Relaxed surfaces of InNb2O6 (P42/mnm)

Miller indices refer to the conventional cell with roughly a = 4.8 Å, c = 9.3 Å. A slab's termination, or an adsorbate's site, needn't be the most stable one. Unless it was free, the lattice is the bulk crystal's, which may come from another functional.

A (110) slab (8 In, 16 Nb and 48 O atoms, net moment 3.8 μB), relaxed in r2SCAN:
72
Lattice="6.7999 0 0 0 9.4434 0 0 0 27.8143" pbc="T T F"
O 0 0 7.392
O 0 3.037 7.38
O 0 6.406 7.38
In 3.4 0 7.478
Nb 0 1.601 8.482
Nb 0 7.842 8.482
O 2.029 1.874 8.645
O 4.771 1.874 8.645
In 0 4.722 8.636
O 2.029 7.569 8.645
O 4.771 7.569 8.645
O 2.185 4.722 8.749
O 4.615 4.722 8.749
Nb 3.4 3.103 9.121
Nb 3.4 6.34 9.121
O 0 0 9.885
O 0 3.046 10.15
O 0 6.398 10.15
O 3.4 0 10.99
O 3.4 3.11 10.959
O 3.4 6.334 10.959
In 0 0 11.937
Nb 0 3.168 12.065
Nb 0 6.276 12.065
O 1.42 1.684 12.155
O 5.38 1.684 12.155
O 1.292 4.722 12.225
O 5.508 4.722 12.225
O 1.42 7.759 12.155
O 5.38 7.759 12.155
Nb 3.4 1.434 12.333
Nb 3.4 8.009 12.333
In 3.4 4.722 12.51
O 3.4 0 13.714
O 3.4 2.993 13.707
O 3.4 6.45 13.707
O 0 0 14.101
O 0 2.993 14.107
O 0 6.45 14.107
In 0 4.722 15.304
Nb 0 1.434 15.482
Nb 0 8.009 15.482
O 2.108 4.722 15.59
O 4.692 4.722 15.59
O 1.98 1.684 15.659
O 4.82 1.684 15.659
Nb 3.4 3.168 15.75
Nb 3.4 6.276 15.75
O 1.98 7.759 15.659
O 4.82 7.759 15.659
In 3.4 0 15.878
O 0 0 16.825
O 0 3.11 16.855
O 0 6.334 16.855
O 3.4 3.046 17.664
O 3.4 6.398 17.664
O 3.4 0 17.929
Nb 0 3.103 18.694
Nb 0 6.34 18.694
O 1.215 4.722 19.065
O 5.585 4.722 19.065
O 1.371 1.874 19.17
O 5.429 1.874 19.17
In 3.4 4.722 19.178
O 1.371 7.569 19.17
O 5.429 7.569 19.17
Nb 3.4 1.601 19.332
Nb 3.4 7.842 19.332
In 0 0 20.337
O 3.4 0 20.422
O 3.4 3.037 20.435
O 3.4 6.406 20.435

A (001) slab (8 In, 16 Nb and 48 O atoms, net moment 1.5 μB), relaxed in r2SCAN:
72
Lattice="4.8082 0 0 0 9.6165 0 0 0 33.6669" pbc="T T F"
In 1.589 2.811 6.621
O 4.769 4.476 7.287
O 0.59 0.844 7.518
Nb 4.805 4.798 9.022
Nb 0.146 0.168 9.081
O 3.41 6.224 9.138
O 1.324 8.208 9.129
O 3.331 1.311 9.235
O 1.473 3.403 9.186
Nb 2.427 7.251 10.316
Nb 2.461 2.438 10.44
O 1.029 5.809 10.45
O 3.882 3.797 10.464
O 3.792 8.629 10.49
O 0.955 1.026 10.556
In 0.057 4.85 12.12
O 3.288 6.314 12.133
O 1.485 8.088 12.133
O 3.306 1.514 12.174
O 1.554 3.315 12.162
In 4.745 9.559 12.196
Nb 2.425 7.254 13.6
Nb 2.338 2.306 13.674
O 0.995 0.967 13.786
O 3.865 3.816 13.802
O 0.971 5.815 13.846
O 3.763 8.613 13.839
O 3.433 1.427 15.146
O 1.455 3.411 15.122
O 3.358 6.19 15.122
Nb 4.756 4.782 15.198
O 1.36 8.197 15.152
Nb 0.004 9.595 15.462
O 1.038 1.028 16.827
O 3.952 3.941 16.822
O 0.856 5.675 16.845
In 2.334 7.122 16.817
O 3.77 8.589 16.84
In 2.474 2.495 16.85
Nb 4.804 0.022 18.204
O 3.448 1.42 18.515
O 1.45 3.426 18.545
Nb 0.052 4.834 18.469
O 3.353 6.205 18.545
O 1.375 8.189 18.521
O 1.046 1.003 19.828
O 3.837 3.802 19.821
O 0.943 5.8 19.865
O 3.813 8.649 19.881
Nb 2.47 7.31 19.993
Nb 2.383 2.363 20.067
In 0.064 0.057 21.471
O 3.323 1.528 21.534
O 1.52 3.302 21.534
In 4.752 4.767 21.547
O 3.255 6.301 21.505
O 1.503 8.102 21.493
O 3.853 8.59 23.111
O 1.016 0.987 23.177
O 3.78 3.808 23.217
O 0.926 5.819 23.203
Nb 2.347 7.179 23.227
Nb 2.381 2.365 23.35
O 1.477 8.306 24.431
O 3.484 1.409 24.538
O 1.398 3.393 24.529
O 3.335 6.213 24.481
Nb 0.003 4.818 24.645
Nb 4.662 9.449 24.586
O 4.219 8.773 26.148
O 0.039 5.141 26.38
In 3.22 6.805 27.046

A (101) slab (6 In, 12 Nb and 36 O atoms, net moment 2 μB), relaxed in r2SCAN:
54
Lattice="4.8082 0 0 0 10.5971 0 0 0 27.8963" pbc="T T F"
In 0.686 7.981 6.802
O 2.211 5.932 7.314
O 0.859 10.341 7.49
O 0.84 2.294 8.852
Nb 0.214 0.394 8.985
Nb 2.444 5.772 9.039
O 1.467 7.756 9.054
O 3.57 4.262 9.172
O 3.597 9.701 9.2
O 1.012 5.119 10.116
Nb 0.045 3.253 10.245
O 3.533 6.968 10.294
Nb 2.464 8.635 10.349
O 1.369 10.423 10.342
O 3.827 1.66 10.451
O 1.415 2.877 11.658
O 1.121 8.12 11.749
In 0.051 6.213 11.772
In 2.5 0.914 11.878
O 3.816 4.295 11.891
O 3.472 9.575 11.965
O 1.495 5.49 13.099
O 0.958 0.331 13.171
Nb 2.488 3.777 13.184
Nb 0.071 9.064 13.276
O 3.847 7.232 13.386
O 3.426 2.017 13.463
O 1.022 2.97 14.434
O 1.443 8.353 14.511
Nb 2.475 6.52 14.621
Nb 0.084 1.21 14.712
O 3.362 4.656 14.725
O 3.9 10.094 14.797
O 1.067 6.01 15.931
O 1.412 0.692 16.005
In 0.096 4.073 16.019
O 3.525 7.464 16.147
In 2.455 9.371 16.124
O 3.82 2.111 16.238
O 1.423 3.327 17.445
Nb 0.059 6.949 17.547
O 3.773 5.161 17.554
O 1.129 8.616 17.603
Nb 2.449 1.734 17.652
O 3.416 10.466 17.78
O 1.166 0.725 18.724
O 1.193 5.884 18.696
O 3.871 7.828 18.842
Nb 2.618 4.593 18.911
Nb 0.04 9.812 18.857
O 3.244 2.693 19.044
O 3.263 5.243 20.406
O 4.615 9.652 20.582
In 3.09 7.603 21.095

A (100) slab (6 In, 12 Nb and 36 O atoms, net moment 1.9 μB), relaxed in r2SCAN with the first 24 atoms held:
54
Lattice="4.8082 0 0 0 9.4434 0 0 0 29.6045" pbc="T T F"
O 3.341 0 12.133
O 3.406 3.042 12.198
O 3.406 6.401 12.198
O 1.002 1.68 12.598
O 1.002 7.764 12.598
O 0.937 4.722 12.664
In 0 0 13.6
Nb 0 3.201 13.6
Nb 0 6.243 13.6
O 3.872 4.722 14.537
O 3.806 1.68 14.602
O 3.806 7.764 14.602
O 1.402 3.042 15.002
O 1.402 6.401 15.002
O 1.468 0 15.068
Nb 2.404 1.521 16.004
In 2.404 4.722 16.004
Nb 2.404 7.922 16.004
O 3.341 0 16.941
O 3.406 3.042 17.006
O 3.406 6.401 17.006
O 1.002 1.68 17.406
O 1.002 7.764 17.406
O 0.937 4.722 17.472
In 1.85 0 7.265
O 0.483 1.899 7.665
O 0.483 7.544 7.665
O 0.743 4.722 7.989
Nb 0.081 3.131 8.874
Nb 0.081 6.313 8.874
O 3.611 4.722 9.454
O 3.52 1.933 9.747
O 3.52 7.511 9.747
O 1.55 0 10.343
O 1.276 3.047 10.336
O 1.276 6.397 10.336
Nb 2.407 1.521 11.172
In 2.468 4.722 11.169
Nb 2.407 7.923 11.172
In 0.064 0 18.436
Nb 0.002 3.201 18.432
Nb 0.002 6.243 18.432
O 3.68 1.675 19.269
O 3.954 4.722 19.262
O 3.68 7.768 19.269
O 1.116 2.789 19.857
O 1.116 6.655 19.857
O 1.207 0 20.15
Nb 2.485 1.591 20.731
Nb 2.485 7.852 20.731
O 3.147 0 21.616
O 2.888 2.822 21.939
O 2.888 6.621 21.939
In 4.254 4.722 22.34
